Relaxed structures: P63/mmc Ta2AlC(0001) on Fm-3m Cu(111)

12 cells of Ta2AlC(0001) on 19 of Cu(111), with [1-100] along [2-53]; the film is strained by +3.5% and +3.5% in the plane and −2.8% along its normal. The learned potential PET-MAD placed the film on the substrate, for up to three pairs of terminations. DFT then relaxed up to 6 Å on each side of the interface, with the rest of the substrate held and the rest of the film rigid, and the same atoms of each slab alone.

The interface (24 Al, 24 C, 114 Cu and 48 Ta atoms), relaxed in r2SCAN+rVV10:
210
Lattice="-1.262 -10.929 0 8.8338 -6.5574 0 0 0 38.4" pbc="T T F"
Cu 5.048 -14.577 7.299
Cu 7.572 -14.577 7.299
Cu 1.262 -12.391 7.299
Cu 3.787 -12.391 7.299
Cu 6.31 -12.391 7.299
Cu 0.001 -10.205 7.299
Cu 2.525 -10.205 7.299
Cu 5.048 -10.205 7.299
Cu 7.572 -10.205 7.299
Cu 1.263 -8.019 7.299
Cu 3.787 -8.019 7.299
Cu 6.31 -8.019 7.299
Cu 0.001 -5.834 7.299
Cu 2.525 -5.834 7.299
Cu 5.048 -5.834 7.299
Cu 7.572 -5.834 7.299
Cu 1.263 -3.648 7.299
Cu 3.787 -3.648 7.299
Cu 0.001 -1.462 7.299
Cu 7.572 -16.034 9.327
Cu 3.786 -13.849 9.327
Cu 6.31 -13.849 9.327
Cu 0 -11.663 9.327
Cu 2.524 -11.663 9.327
Cu 5.048 -11.663 9.327
Cu 7.572 -11.663 9.327
Cu 1.262 -9.477 9.327
Cu 3.786 -9.477 9.327
Cu 6.31 -9.477 9.327
Cu 0 -7.291 9.327
Cu 2.524 -7.291 9.327
Cu 5.048 -7.291 9.327
Cu 7.572 -7.291 9.327
Cu 1.262 -5.106 9.327
Cu 3.786 -5.106 9.327
Cu 6.31 -5.106 9.327
Cu 0 -2.92 9.327
Cu 2.524 -2.92 9.327
Cu 6.315 -15.298 11.359
Cu 2.529 -13.113 11.359
Cu 5.053 -13.113 11.359
Cu 7.577 -13.113 11.359
Cu -1.257 -10.927 11.359
Cu 1.267 -10.927 11.359
Cu 3.791 -10.927 11.359
Cu 6.315 -10.927 11.359
Cu 0.005 -8.741 11.359
Cu 2.529 -8.741 11.359
Cu 5.053 -8.741 11.359
Cu 7.577 -8.741 11.359
Cu 1.267 -6.555 11.359
Cu 3.791 -6.555 11.359
Cu 6.315 -6.555 11.359
Cu 0.005 -4.369 11.359
Cu 2.529 -4.369 11.359
Cu 5.053 -4.369 11.359
Cu 1.267 -2.184 11.359
Cu 2.527 -10.175 13.349
Cu 5.091 -14.591 13.413
Cu 7.589 -14.576 13.446
Cu 1.258 -12.406 13.352
Cu 3.827 -12.4 13.361
Cu 6.343 -12.398 13.445
Cu -0.017 -10.207 13.372
Cu 5.063 -10.193 13.397
Cu 1.263 -7.982 13.416
Cu 3.792 -7.975 13.399
Cu 6.303 -8.018 13.425
Cu 2.533 -5.807 13.448
Cu 5.066 -5.822 13.426
Cu 7.573 -5.847 13.417
Cu 1.256 -3.657 13.431
Cu 3.815 -3.654 13.391
Cu -0.028 -1.486 13.394
Cu 7.57 -10.217 13.46
Cu 0.009 -5.824 13.485
Cu -0.024 -11.72 15.342
Cu 2.547 -11.653 15.271
Cu 3.849 -13.849 15.397
Cu 5.061 -11.616 15.429
Cu 1.217 -9.483 15.355
Cu 3.759 -9.417 15.372
Cu 2.579 -2.946 15.394
Cu 7.546 -16.083 15.47
Cu 6.318 -13.848 15.534
Cu 6.287 -9.444 15.512
Cu 2.51 -7.278 15.489
Cu 5.036 -7.269 15.499
Cu 7.55 -7.318 15.488
Cu 3.829 -5.102 15.496
Cu 6.324 -5.122 15.507
Cu 0.015 -2.941 15.51
Cu 7.573 -11.645 15.6
Cu -0.021 -7.311 15.558
Cu 1.29 -5.115 15.569
Cu 1.271 -11.038 17.244
Cu 2.657 -13.004 17.328
Cu 3.668 -10.821 17.34
Cu 2.337 -8.834 17.445
Cu 5.037 -12.914 17.545
Cu 1.482 -2.252 17.474
Cu 0.091 -0.214 17.514
Cu 6.338 -15.349 17.61
Cu 6.207 -10.785 17.644
Cu -0.07 -8.973 17.571
Cu 7.638 -8.804 17.598
Cu 4.862 -8.697 17.567
Cu 6.324 -6.605 17.641
Cu 3.722 -6.545 17.601
Cu 2.716 -4.316 17.595
Cu 5.17 -4.229 17.584
Cu 7.517 -13.118 17.703
Cu 1.211 -6.669 17.664
Cu 0.128 -4.375 17.702
Ta 1.106 -10.669 19.736
Ta 6.791 -16.874 19.795
Ta 5.572 -13.986 19.805
Ta 7.458 -11.432 19.836
Ta 4.34 -11.065 19.766
Ta 6.2 -8.513 19.803
Ta 3.038 -8.111 19.785
Ta -0.139 -7.755 19.823
Ta 4.916 -5.606 19.802
Ta 1.753 -5.246 19.825
Ta 3.651 -2.734 19.76
Ta 0.469 -2.343 19.796
C 2.606 -11.79 20.893
C -0.542 -11.423 20.944
C 7.036 -15.068 21.001
C 3.87 -14.703 20.973
C 5.766 -12.164 20.992
C 7.652 -9.61 21.01
C 4.499 -9.248 20.959
C 1.356 -8.874 20.954
C 6.393 -6.691 20.99
C 3.239 -6.322 21
C 0.087 -5.959 21.027
C 1.969 -3.406 20.977
Ta 5.337 -15.799 22.193
Ta 7.228 -13.251 22.22
Ta 4.062 -12.88 22.177
Ta 0.935 -12.506 22.166
Ta 5.962 -10.334 22.203
Ta 2.816 -9.983 22.164
Ta -0.326 -9.614 22.187
Ta 7.874 -7.773 22.192
Ta 4.713 -7.43 22.19
Ta 1.565 -7.069 22.209
Ta 3.449 -4.498 22.195
Ta 0.301 -4.131 22.219
Al 6.816 -16.89 24.375
Al 5.554 -13.976 24.375
Al 2.399 -13.611 24.375
Al 7.447 -11.425 24.375
Al 4.292 -11.061 24.375
Al 1.137 -10.697 24.375
Al 6.185 -8.511 24.375
Al 3.03 -8.147 24.375
Al -0.125 -7.782 24.375
Al 4.923 -5.597 24.375
Al 1.768 -5.232 24.375
Al 0.506 -2.318 24.375
Ta 5.343 -15.799 26.552
Ta 7.236 -13.248 26.552
Ta 4.081 -12.884 26.552
Ta 0.926 -12.52 26.552
Ta 5.974 -10.334 26.552
Ta 2.819 -9.97 26.552
Ta -0.336 -9.605 26.552
Ta 7.867 -7.784 26.552
Ta 4.712 -7.42 26.552
Ta 1.557 -7.055 26.552
Ta 3.45 -4.505 26.552
Ta 0.295 -4.141 26.552
C 7.025 -15.072 27.765
C 3.87 -14.707 27.765
C 5.763 -12.157 27.765
C 2.609 -11.793 27.765
C -0.546 -11.429 27.765
C 7.656 -9.607 27.765
C 4.501 -9.243 27.765
C 1.347 -8.879 27.765
C 6.394 -6.693 27.765
C 3.24 -6.329 27.765
C 0.085 -5.964 27.765
C 1.978 -3.414 27.765
Ta 6.814 -16.893 28.973
Ta 5.552 -13.978 28.973
Ta 2.397 -13.614 28.973
Ta 7.445 -11.428 28.973
Ta 4.29 -11.064 28.973
Ta 1.135 -10.7 28.973
Ta 6.183 -8.514 28.973
Ta 3.028 -8.149 28.973
Ta -0.126 -7.785 28.973
Ta 4.921 -5.599 28.973
Ta 1.766 -5.235 28.973
Ta 0.504 -2.321 28.973
Al 5.347 -15.801 31.144
Al 7.24 -13.251 31.144
Al 4.085 -12.886 31.144
Al 0.93 -12.522 31.144
Al 5.978 -10.336 31.144
Al 2.823 -9.972 31.144
Al -0.332 -9.607 31.144
Al 7.871 -7.786 31.144
Al 4.716 -7.422 31.144
Al 1.561 -7.057 31.144
Al 3.454 -4.507 31.144
Al 0.299 -4.143 31.144

The strained slab of P63/mmc Ta2AlC(0001) alone (24 Al, 24 C and 48 Ta atoms), relaxed in r2SCAN+rVV10:
96
Lattice="-1.262 -10.929 0 8.8338 -6.5574 0 0 0 25.6" pbc="T T F"
Ta 6.808 -16.895 7.143
Ta 5.546 -13.981 7.143
Ta 2.391 -13.617 7.143
Ta 7.439 -11.431 7.143
Ta 4.284 -11.067 7.143
Ta 1.129 -10.702 7.143
Ta 6.177 -8.517 7.143
Ta 3.022 -8.152 7.143
Ta -0.133 -7.788 7.143
Ta 4.915 -5.602 7.143
Ta 1.76 -5.238 7.143
Ta 0.498 -2.324 7.143
C 7.021 -15.073 8.275
C 3.866 -14.709 8.275
C 5.759 -12.159 8.276
C 2.604 -11.794 8.275
C -0.551 -11.43 8.275
C 7.652 -9.608 8.275
C 4.497 -9.244 8.275
C 1.342 -8.88 8.275
C 6.39 -6.694 8.275
C 3.235 -6.33 8.275
C 0.08 -5.965 8.275
C 1.973 -3.415 8.275
Ta 5.34 -15.801 9.502
Ta 7.233 -13.251 9.502
Ta 4.078 -12.887 9.502
Ta 0.923 -12.522 9.502
Ta 5.971 -10.337 9.502
Ta 2.816 -9.972 9.502
Ta -0.339 -9.608 9.502
Ta 7.864 -7.787 9.502
Ta 4.709 -7.422 9.502
Ta 1.554 -7.058 9.502
Ta 3.447 -4.508 9.502
Ta 0.292 -4.144 9.502
Al 6.813 -16.893 11.7
Al 5.551 -13.979 11.7
Al 2.396 -13.615 11.7
Al 7.444 -11.429 11.7
Al 4.289 -11.064 11.7
Al 1.134 -10.7 11.7
Al 6.182 -8.514 11.7
Al 3.027 -8.15 11.7
Al -0.128 -7.786 11.7
Al 4.92 -5.6 11.7
Al 1.765 -5.236 11.7
Al 0.503 -2.321 11.7
Ta 5.341 -15.802 13.878
Ta 7.234 -13.252 13.878
Ta 4.079 -12.887 13.878
Ta 0.924 -12.523 13.878
Ta 5.972 -10.337 13.878
Ta 2.817 -9.973 13.878
Ta -0.338 -9.609 13.878
Ta 7.865 -7.787 13.878
Ta 4.71 -7.423 13.878
Ta 1.555 -7.059 13.878
Ta 3.448 -4.509 13.878
Ta 0.293 -4.144 13.878
C 7.023 -15.075 15.091
C 3.868 -14.711 15.091
C 5.761 -12.161 15.091
C 2.606 -11.796 15.091
C -0.549 -11.432 15.091
C 7.654 -9.611 15.091
C 4.499 -9.246 15.091
C 1.344 -8.882 15.091
C 6.392 -6.696 15.091
C 3.237 -6.332 15.091
C 0.082 -5.968 15.091
C 1.975 -3.417 15.091
Ta 6.812 -16.896 16.298
Ta 5.55 -13.982 16.298
Ta 2.395 -13.617 16.298
Ta 7.443 -11.431 16.298
Ta 4.288 -11.067 16.298
Ta 1.133 -10.703 16.298
Ta 6.181 -8.517 16.298
Ta 3.026 -8.153 16.298
Ta -0.129 -7.788 16.298
Ta 4.919 -5.603 16.298
Ta 1.764 -5.238 16.298
Ta 0.502 -2.324 16.298
Al 5.345 -15.804 18.469
Al 7.238 -13.254 18.469
Al 4.083 -12.889 18.469
Al 0.928 -12.525 18.469
Al 5.976 -10.339 18.469
Al 2.821 -9.975 18.469
Al -0.334 -9.611 18.469
Al 7.869 -7.789 18.469
Al 4.714 -7.425 18.469
Al 1.559 -7.061 18.469
Al 3.452 -4.511 18.469
Al 0.297 -4.146 18.469

The interface (24 Al, 24 C, 114 Cu and 48 Ta atoms), relaxed in r2SCAN+rVV10:
210
Lattice="-1.262 -10.929 0 8.8338 -6.5574 0 0 0 38.4" pbc="T T F"
Cu 5.048 -14.577 7.391
Cu 7.572 -14.577 7.391
Cu 1.262 -12.391 7.391
Cu 3.787 -12.391 7.391
Cu 6.31 -12.391 7.391
Cu 0.001 -10.205 7.391
Cu 2.525 -10.205 7.391
Cu 5.048 -10.205 7.391
Cu 7.572 -10.205 7.391
Cu 1.263 -8.019 7.391
Cu 3.787 -8.019 7.391
Cu 6.31 -8.019 7.391
Cu 0.001 -5.834 7.391
Cu 2.525 -5.834 7.391
Cu 5.048 -5.834 7.391
Cu 7.572 -5.834 7.391
Cu 1.263 -3.648 7.391
Cu 3.787 -3.648 7.391
Cu 0.001 -1.462 7.391
Cu 7.572 -16.034 9.418
Cu 3.786 -13.849 9.418
Cu 6.31 -13.849 9.418
Cu 0 -11.663 9.418
Cu 2.524 -11.663 9.418
Cu 5.048 -11.663 9.418
Cu 7.572 -11.663 9.418
Cu 1.262 -9.477 9.418
Cu 3.786 -9.477 9.418
Cu 6.31 -9.477 9.418
Cu 0 -7.291 9.418
Cu 2.524 -7.291 9.418
Cu 5.048 -7.291 9.418
Cu 7.572 -7.291 9.418
Cu 1.262 -5.106 9.418
Cu 3.786 -5.106 9.418
Cu 6.31 -5.106 9.418
Cu 0 -2.92 9.418
Cu 2.524 -2.92 9.418
Cu 6.315 -15.298 11.451
Cu 2.529 -13.113 11.451
Cu 5.053 -13.113 11.451
Cu 7.577 -13.113 11.451
Cu -1.257 -10.927 11.451
Cu 1.267 -10.927 11.451
Cu 3.791 -10.927 11.451
Cu 6.315 -10.927 11.451
Cu 0.005 -8.741 11.451
Cu 2.529 -8.741 11.451
Cu 5.053 -8.741 11.451
Cu 7.577 -8.741 11.451
Cu 1.267 -6.555 11.451
Cu 3.791 -6.555 11.451
Cu 6.315 -6.555 11.451
Cu 0.005 -4.369 11.451
Cu 2.529 -4.369 11.451
Cu 5.053 -4.369 11.451
Cu 1.267 -2.184 11.451
Cu 5.072 -14.579 13.501
Cu 1.258 -12.367 13.474
Cu 3.781 -12.371 13.48
Cu 6.303 -12.403 13.516
Cu 0.004 -10.187 13.545
Cu 2.518 -10.172 13.507
Cu 5.046 -10.195 13.497
Cu 7.563 -10.224 13.493
Cu 1.254 -8.015 13.537
Cu 3.798 -8.009 13.5
Cu 6.339 -8.023 13.502
Cu -0.017 -5.857 13.505
Cu 2.533 -5.842 13.474
Cu 5.09 -5.837 13.479
Cu 7.604 -5.834 13.536
Cu 1.256 -3.664 13.461
Cu 3.8 -3.642 13.451
Cu 0.014 -1.46 13.504
Cu 7.577 -14.583 13.565
Cu 3.825 -5.112 15.443
Cu 2.506 -2.915 15.421
Cu 3.796 -13.829 15.466
Cu 2.502 -11.62 15.506
Cu 5.033 -11.644 15.538
Cu 6.301 -9.483 15.549
Cu 5.083 -7.298 15.526
Cu 1.252 -5.146 15.483
Cu -0.021 -2.95 15.497
Cu 6.311 -13.841 15.627
Cu -0.016 -11.651 15.565
Cu 7.553 -11.681 15.572
Cu 1.256 -9.471 15.643
Cu 3.793 -9.46 15.563
Cu 2.536 -7.295 15.552
Cu 7.583 -7.303 15.586
Cu 6.345 -5.096 15.563
Cu 7.572 -16.028 15.694
Cu 0.005 -7.301 15.664
Cu 2.472 -13.141 17.411
Cu 2.565 -4.369 17.375
Cu 3.838 -6.505 17.521
Cu 5.01 -4.306 17.497
Cu 1.248 -2.27 17.49
Cu 4.97 -13.068 17.607
Cu 3.72 -10.947 17.619
Cu 7.586 -8.815 17.63
Cu 6.296 -6.512 17.633
Cu 0.079 -4.417 17.565
Cu 7.61 -13.086 17.748
Cu 1.211 -11.041 17.698
Cu 6.297 -10.943 17.656
Cu 2.554 -8.748 17.671
Cu 5.058 -8.72 17.686
Cu 8.788 -6.625 17.742
Cu 1.38 -6.536 17.693
Cu 6.246 -15.228 17.799
Cu 0.028 -8.775 17.839
Al 1.99 -4.629 19.649
Al 6.122 -13.293 19.746
Al 3.045 -12.664 19.662
Al 7.832 -10.657 19.708
Al 4.843 -10.269 19.725
Al 6.718 -7.772 19.723
Al 3.498 -7.49 19.709
Al 5.645 -4.993 19.694
Al 1.02 -1.368 19.707
Al 7.392 -16.136 19.788
Al 1.636 -9.821 19.756
Al 0.263 -7.108 19.77
Ta 3.966 -3.752 21.85
Ta 5.872 -15.049 21.944
Ta 7.743 -12.494 21.94
Ta 4.606 -12.123 21.917
Ta 1.444 -11.753 21.904
Ta 6.485 -9.578 21.929
Ta 3.332 -9.216 21.934
Ta 8.38 -7.028 21.939
Ta 5.231 -6.675 21.91
Ta 2.062 -6.315 21.908
Ta 0.794 -3.383 21.884
Ta 0.178 -8.851 21.972
C 7.541 -14.308 23.148
C 4.373 -13.955 23.09
C 6.28 -11.397 23.13
C 3.128 -11.039 23.118
C -0.025 -10.681 23.134
C 8.176 -8.852 23.118
C 5.017 -8.483 23.126
C 1.869 -8.117 23.138
C 6.905 -5.939 23.128
C 3.753 -5.562 23.078
C 0.606 -5.198 23.106
C 2.498 -2.662 23.067
Ta 6.058 -13.22 24.339
Ta 2.911 -12.867 24.313
Ta 7.971 -10.666 24.333
Ta 4.809 -10.306 24.338
Ta 1.662 -9.947 24.345
Ta 6.703 -7.755 24.34
Ta 3.551 -7.377 24.332
Ta 0.398 -7.016 24.345
Ta 5.427 -4.837 24.319
Ta 2.292 -4.47 24.306
Ta 1.036 -1.575 24.325
Ta 7.333 -16.139 24.351
Al 5.86 -15.042 26.502
Al 7.753 -12.492 26.502
Al 4.598 -12.127 26.502
Al 1.443 -11.763 26.502
Al 6.491 -9.577 26.502
Al 3.336 -9.213 26.502
Al 0.181 -8.849 26.502
Al 8.384 -7.027 26.502
Al 5.229 -6.663 26.502
Al 2.074 -6.299 26.502
Al 3.967 -3.748 26.502
Al 0.812 -3.384 26.502
Ta 7.335 -16.134 28.679
Ta 6.073 -13.22 28.679
Ta 2.918 -12.856 28.679
Ta 7.966 -10.67 28.679
Ta 4.811 -10.306 28.679
Ta 1.657 -9.941 28.679
Ta 6.704 -7.756 28.679
Ta 3.549 -7.391 28.679
Ta 0.395 -7.027 28.679
Ta 5.442 -4.841 28.679
Ta 2.287 -4.477 28.679
Ta 1.026 -1.562 28.679
C 7.545 -14.313 29.849
C 4.39 -13.949 29.849
C 6.283 -11.399 29.849
C 3.128 -11.034 29.849
C -0.027 -10.67 29.849
C 8.176 -8.849 29.849
C 5.021 -8.484 29.849
C 1.866 -8.12 29.849
C 6.914 -5.934 29.849
C 3.759 -5.57 29.849
C 0.604 -5.206 29.849
C 2.497 -2.655 29.849
Ta 5.861 -15.039 31.072
Ta 7.754 -12.489 31.072
Ta 4.599 -12.125 31.072
Ta 1.444 -11.76 31.072
Ta 6.492 -9.574 31.072
Ta 3.337 -9.21 31.072
Ta 0.182 -8.846 31.072
Ta 8.385 -7.024 31.072
Ta 5.23 -6.66 31.072
Ta 2.075 -6.296 31.072
Ta 3.968 -3.746 31.072
Ta 0.813 -3.381 31.072

The strained slab of P63/mmc Ta2AlC(0001) alone (24 Al, 24 C and 48 Ta atoms), relaxed in r2SCAN+rVV10:
96
Lattice="-1.262 -10.929 0 8.8338 -6.5574 0 0 0 25.6" pbc="T T F"
Al 7.339 -16.134 7.16
Al 6.075 -13.223 7.159
Al 2.921 -12.858 7.16
Al 7.97 -10.672 7.16
Al 4.813 -10.307 7.16
Al 1.658 -9.943 7.16
Al 6.706 -7.758 7.16
Al 3.551 -7.394 7.159
Al 0.395 -7.029 7.16
Al 5.443 -4.843 7.16
Al 2.289 -4.479 7.16
Al 1.025 -1.565 7.16
Ta 5.86 -15.046 9.323
Ta 7.753 -12.496 9.324
Ta 4.598 -12.132 9.324
Ta 1.443 -11.768 9.323
Ta 6.491 -9.582 9.324
Ta 3.336 -9.217 9.324
Ta 0.181 -8.853 9.324
Ta 8.383 -7.031 9.323
Ta 5.229 -6.667 9.324
Ta 2.074 -6.303 9.323
Ta 3.967 -3.753 9.324
Ta 0.812 -3.389 9.324
C 7.549 -14.314 10.531
C 4.394 -13.95 10.531
C 6.287 -11.4 10.531
C 3.132 -11.036 10.531
C -0.023 -10.671 10.531
C 8.18 -8.85 10.531
C 5.025 -8.486 10.531
C 1.87 -8.121 10.531
C 6.918 -5.935 10.531
C 3.763 -5.571 10.531
C 0.608 -5.207 10.531
C 2.501 -2.657 10.531
Ta 7.342 -16.134 11.745
Ta 6.08 -13.22 11.745
Ta 2.925 -12.855 11.745
Ta 7.973 -10.67 11.745
Ta 4.818 -10.305 11.745
Ta 1.663 -9.941 11.745
Ta 6.711 -7.755 11.745
Ta 3.556 -7.391 11.745
Ta 0.402 -7.027 11.745
Ta 5.449 -4.841 11.745
Ta 2.295 -4.477 11.745
Ta 1.032 -1.562 11.745
Al 5.864 -15.043 13.9
Al 7.757 -12.493 13.9
Al 4.602 -12.128 13.9
Al 1.447 -11.764 13.9
Al 6.495 -9.578 13.9
Al 3.34 -9.214 13.9
Al 0.185 -8.85 13.9
Al 8.388 -7.028 13.9
Al 5.233 -6.664 13.9
Al 2.078 -6.3 13.9
Al 3.971 -3.75 13.9
Al 0.816 -3.385 13.9
Ta 7.339 -16.136 16.077
Ta 6.077 -13.221 16.077
Ta 2.923 -12.857 16.077
Ta 7.97 -10.671 16.077
Ta 4.816 -10.307 16.077
Ta 1.661 -9.943 16.077
Ta 6.708 -7.757 16.077
Ta 3.554 -7.392 16.077
Ta 0.399 -7.028 16.077
Ta 5.447 -4.842 16.077
Ta 2.292 -4.478 16.077
Ta 1.03 -1.564 16.077
C 7.549 -14.314 17.247
C 4.394 -13.95 17.247
C 6.287 -11.4 17.247
C 3.132 -11.035 17.247
C -0.023 -10.671 17.247
C 8.18 -8.85 17.247
C 5.025 -8.485 17.247
C 1.87 -8.121 17.247
C 6.918 -5.935 17.247
C 3.763 -5.571 17.247
C 0.608 -5.207 17.247
C 2.501 -2.657 17.247
Ta 5.865 -15.04 18.47
Ta 7.758 -12.49 18.47
Ta 4.603 -12.126 18.47
Ta 1.448 -11.761 18.47
Ta 6.496 -9.576 18.47
Ta 3.341 -9.211 18.47
Ta 0.187 -8.847 18.47
Ta 8.389 -7.025 18.47
Ta 5.234 -6.661 18.47
Ta 2.08 -6.297 18.47
Ta 3.972 -3.747 18.47
Ta 0.818 -3.382 18.47
